Relaxed structures: BaCa3Pt6Cu2

In BaCa3Pt6Cu2, every Pt atom was replaced by Ni, Rh, Pd or Au. Each began in the structure of BaCa3Pt6Cu2, and the atoms and the lattice relaxed within its symmetry.

BaCa3Pt6Cu2 (R3m), relaxed in r2SCAN+rVV10:
{"group": "R3m", "cell": {"a": 5.512, "c": 25.28}, "sites": [["Ba", "3a", 0, 0, 0.1874], ["Ca", "3a", 0, 0, 0.3139], ["Ca", "3a", 0, 0, 0.6877], ["Ca", "3a", 0, 0, 0.8114], ["Cu", "3a", 0, 0, 0.0003], ["Cu", "3a", 0, 0, 0.4993], ["Pt", "9b", 0.0015, 0.5008, 0.2525], ["Pt", "9b", 0.1682, 0.3365, 0.0808]]}

BaCa3Pt6Cu2 (R3m), relaxed in HSE06:
{"group": "R3m", "cell": {"a": 5.545, "c": 25.557}, "sites": [["Ba", "3a", 0, 0, 0.8125], ["Ca", "3a", 0, 0, 0.1893], ["Ca", "3a", 0, 0, 0.3124], ["Ca", "3a", 0, 0, 0.6857], ["Cu", "3a", 0, 0, 0.5007], ["Cu", "3a", 0, 0, 0.9996], ["Pt", "9b", 0.0028, 0.5014, 0.2523], ["Pt", "9b", 0.1674, 0.3348, 0.081]]}

BaCa3Ni6Cu2 (R3m), relaxed in PBEsol:
{"group": "R3m", "cell": {"a": 5.123, "c": 24.817}, "sites": [["Ba", "3a", 0, 0, 0.1882], ["Ca", "3a", 0, 0, 0.3137], ["Ca", "3a", 0, 0, 0.6877], ["Ca", "3a", 0, 0, 0.8104], ["Cu", "3a", 0, 0, 0.0004], ["Cu", "3a", 0, 0, 0.4986], ["Ni", "9b", 0.0033, 0.5016, 0.2523], ["Ni", "9b", 0.1689, 0.3379, 0.0813]]}

BaCa3Ni6Cu2 (R3m), relaxed in r2SCAN+rVV10:
{"group": "R3m", "cell": {"a": 5.146, "c": 24.89}, "sites": [["Ba", "3a", 0, 0, 0.8119], ["Ca", "3a", 0, 0, 0.1896], ["Ca", "3a", 0, 0, 0.3123], ["Ca", "3a", 0, 0, 0.6863], ["Cu", "3a", 0, 0, 0.5016], ["Cu", "3a", 0, 0, 0.9995], ["Ni", "9b", 0.0055, 0.5028, 0.2522], ["Ni", "9b", 0.1686, 0.3371, 0.0807]]}

BaCa3Ni6Cu2 (R3m), relaxed in HSE06:
{"group": "R3m", "cell": {"a": 5.234, "c": 24.955}, "sites": [["Ba", "3a", 0, 0, 0.8119], ["Ca", "3a", 0, 0, 0.1897], ["Ca", "3a", 0, 0, 0.3129], ["Ca", "3a", 0, 0, 0.6855], ["Cu", "3a", 0, 0, 0.5013], ["Cu", "3a", 0, 0, 0.9995], ["Ni", "9b", 0.0059, 0.5029, 0.252], ["Ni", "9b", 0.1686, 0.3372, 0.0811]]}

BaCa3Rh6Cu2 (R3m), relaxed in PBEsol:
{"group": "R3m", "cell": {"a": 5.349, "c": 25.392}, "sites": [["Ba", "3a", 0, 0, 0.188], ["Ca", "3a", 0, 0, 0.3131], ["Ca", "3a", 0, 0, 0.6878], ["Ca", "3a", 0, 0, 0.811], ["Cu", "3a", 0, 0, 0.0001], ["Cu", "3a", 0, 0, 0.4993], ["Rh", "9b", 0.0012, 0.5006, 0.2522], ["Rh", "9b", 0.1676, 0.3352, 0.0814]]}

BaCa3Rh6Cu2 (R3m), relaxed in r2SCAN+rVV10:
{"group": "R3m", "cell": {"a": 5.379, "c": 25.383}, "sites": [["Ba", "3a", 0, 0, 0.1879], ["Ca", "3a", 0, 0, 0.3133], ["Ca", "3a", 0, 0, 0.6876], ["Ca", "3a", 0, 0, 0.8111], ["Cu", "3a", 0, 0, 0.0001], ["Cu", "3a", 0, 0, 0.4993], ["Rh", "9b", 0.0013, 0.5007, 0.2524], ["Rh", "9b", 0.1678, 0.3355, 0.0811]]}

BaCa3Rh6Cu2 (R3m), relaxed in HSE06:
{"group": "R3m", "cell": {"a": 5.41, "c": 25.507}, "sites": [["Ba", "3a", 0, 0, 0.1878], ["Ca", "3a", 0, 0, 0.3137], ["Ca", "3a", 0, 0, 0.6872], ["Ca", "3a", 0, 0, 0.811], ["Cu", "3a", 0, 0, 0.0001], ["Cu", "3a", 0, 0, 0.4994], ["Rh", "9b", 0.001, 0.5005, 0.2522], ["Rh", "9b", 0.1678, 0.3355, 0.0814]]}

BaCa3Pd6Cu2 (R3m), relaxed in PBEsol:
{"group": "R3m", "cell": {"a": 5.515, "c": 25.158}, "sites": [["Ba", "3a", 0, 0, 0.813], ["Ca", "3a", 0, 0, 0.1879], ["Ca", "3a", 0, 0, 0.3134], ["Ca", "3a", 0, 0, 0.6851], ["Cu", "3a", 0, 0, 0.5005], ["Cu", "3a", 0, 0, 0.9999], ["Pd", "9b", 0.0028, 0.5014, 0.252], ["Pd", "9b", 0.1672, 0.3344, 0.0814]]}

BaCa3Pd6Cu2 (R3m), relaxed in r2SCAN+rVV10:
{"group": "R3m", "cell": {"a": 5.551, "c": 25.164}, "sites": [["Ba", "3a", 0, 0, 0.8131], ["Ca", "3a", 0, 0, 0.1878], ["Ca", "3a", 0, 0, 0.3136], ["Ca", "3a", 0, 0, 0.6847], ["Cu", "3a", 0, 0, 0.5006], ["Cu", "3a", 0, 0, 0.9999], ["Pd", "9b", 0.0032, 0.5016, 0.2522], ["Pd", "9b", 0.1673, 0.3345, 0.0812]]}

BaCa3Pd6Cu2 (R3m), relaxed in HSE06:
{"group": "R3m", "cell": {"a": 5.63, "c": 25.398}, "sites": [["Ba", "3a", 0, 0, 0.8131], ["Ca", "3a", 0, 0, 0.188], ["Ca", "3a", 0, 0, 0.3142], ["Ca", "3a", 0, 0, 0.6838], ["Cu", "3a", 0, 0, 0.5005], ["Cu", "3a", 0, 0, 0.9999], ["Pd", "9b", 0.0031, 0.5016, 0.2519], ["Pd", "9b", 0.1671, 0.3342, 0.0816]]}

BaCa3Au6Cu2 (R3m), relaxed in PBEsol:
{"group": "R3m", "cell": {"a": 5.722, "c": 25.829}, "sites": [["Au", "9b", 0.0032, 0.5016, 0.2528], ["Au", "9b", 0.1668, 0.3335, 0.0806], ["Ba", "3a", 0, 0, 0.8137], ["Ca", "3a", 0, 0, 0.187], ["Ca", "3a", 0, 0, 0.3128], ["Ca", "3a", 0, 0, 0.6853], ["Cu", "3a", 0, 0, 0.5011], ["Cu", "3a", 0, 0, 0.9997]]}

BaCa3Au6Cu2 (R3m), relaxed in r2SCAN+rVV10:
{"group": "R3m", "cell": {"a": 5.792, "c": 25.636}, "sites": [["Au", "9b", 0.0003, 0.5002, 0.2528], ["Au", "9b", 0.1686, 0.3373, 0.0803], ["Ba", "3a", 0, 0, 0.1864], ["Ca", "3a", 0, 0, 0.315], ["Ca", "3a", 0, 0, 0.6869], ["Ca", "3a", 0, 0, 0.8136], ["Cu", "3a", 0, 0, 0.0001], ["Cu", "3a", 0, 0, 0.4989]]}

BaCa3Au6Cu2 (R3m), relaxed in HSE06:
{"group": "R3m", "cell": {"a": 5.866, "c": 26.12}, "sites": [["Au", "9b", 0.0037, 0.5018, 0.2528], ["Au", "9b", 0.1668, 0.3336, 0.0806], ["Ba", "3a", 0, 0, 0.8138], ["Ca", "3a", 0, 0, 0.1867], ["Ca", "3a", 0, 0, 0.3132], ["Ca", "3a", 0, 0, 0.6846], ["Cu", "3a", 0, 0, 0.0001], ["Cu", "3a", 0, 0, 0.5012]]}

BaCa3Rh6Cu2 (R3m), held on the lattice of BaCa3Pt6Cu2, relaxed in r2SCAN:
{"group": "R3m", "cell": {"a": 5.537, "c": 25.415}, "sites": [["Ba", "3a", 0, 0, 0.1876], ["Ca", "3a", 0, 0, 0.314], ["Ca", "3a", 0, 0, 0.687], ["Ca", "3a", 0, 0, 0.8116], ["Cu", "3a", 0, 0, 0.0001], ["Cu", "3a", 0, 0, 0.4993], ["Rh", "9b", 0.0017, 0.5008, 0.2524], ["Rh", "9b", 0.1684, 0.3367, 0.081]]}

BaCa3Rh6Cu2 (R3m), held on the lattice of BaCa3Pt6Cu2, relaxed in PBEsol:
{"group": "R3m", "cell": {"a": 5.483, "c": 25.293}, "sites": [["Ba", "3a", 0, 0, 0.1877], ["Ca", "3a", 0, 0, 0.3136], ["Ca", "3a", 0, 0, 0.6872], ["Ca", "3a", 0, 0, 0.8116], ["Cu", "3a", 0, 0, 0.0001], ["Cu", "3a", 0, 0, 0.4994], ["Rh", "9b", 0.0014, 0.5007, 0.2521], ["Rh", "9b", 0.168, 0.3361, 0.0813]]}

BaCa3Rh6Cu2 (R3m), held on the lattice of BaCa3Pt6Cu2, relaxed in r2SCAN+rVV10:
{"group": "R3m", "cell": {"a": 5.512, "c": 25.281}, "sites": [["Ba", "3a", 0, 0, 0.8124], ["Ca", "3a", 0, 0, 0.1882], ["Ca", "3a", 0, 0, 0.3129], ["Ca", "3a", 0, 0, 0.6862], ["Cu", "3a", 0, 0, 0.5006], ["Cu", "3a", 0, 0, 0.9999], ["Rh", "9b", 0.0032, 0.5016, 0.2523], ["Rh", "9b", 0.1675, 0.335, 0.081]]}

BaCa3Rh6Cu2 (R3m), held on the lattice of BaCa3Pt6Cu2, relaxed in HSE06:
{"group": "R3m", "cell": {"a": 5.545, "c": 25.557}, "sites": [["Ba", "3a", 0, 0, 0.8126], ["Ca", "3a", 0, 0, 0.1884], ["Ca", "3a", 0, 0, 0.3134], ["Ca", "3a", 0, 0, 0.6856], ["Cu", "3a", 0, 0, 0.5005], ["Cu", "3a", 0, 0, 0.9999], ["Rh", "9b", 0.0033, 0.5016, 0.252], ["Rh", "9b", 0.1672, 0.3345, 0.0811]]}
